Relaxed surfaces of GeSn3O6 (R3)

Miller indices refer to the conventional cell with roughly a = 5.2 Å, c = 21.3 Å. A slab's termination, or an adsorbate's site, needn't be the most stable one. Unless it was free, the lattice is the bulk crystal's, which may come from another functional.

A (0001) slab (2 Ge, 12 O and 6 Sn atoms), relaxed in r2SCAN with the first 8 atoms held:
20
Lattice="5.1408 0 0 -2.5704 4.4521 0 0 0 25.9011" pbc="T T F"
O 0.831 1.629 10.412
O -1.575 2.918 10.412
O 0.744 4.357 10.412
Sn 0 0 11.53
Sn 0 2.968 14.371
O 1.743 0.147 15.494
O 4.142 1.436 15.494
O 1.826 2.869 15.494
Sn 0 0 7.141
O -0.829 1.63 8.262
O 1.573 2.919 8.262
O -0.744 4.355 8.262
Sn 2.57 1.484 9.335
Ge 0 2.968 9.339
Sn 0 0 16.566
Ge 2.57 1.484 16.571
O 3.401 0.146 17.644
O 0.996 1.434 17.644
O 3.314 2.872 17.644
Sn 0 2.968 18.764
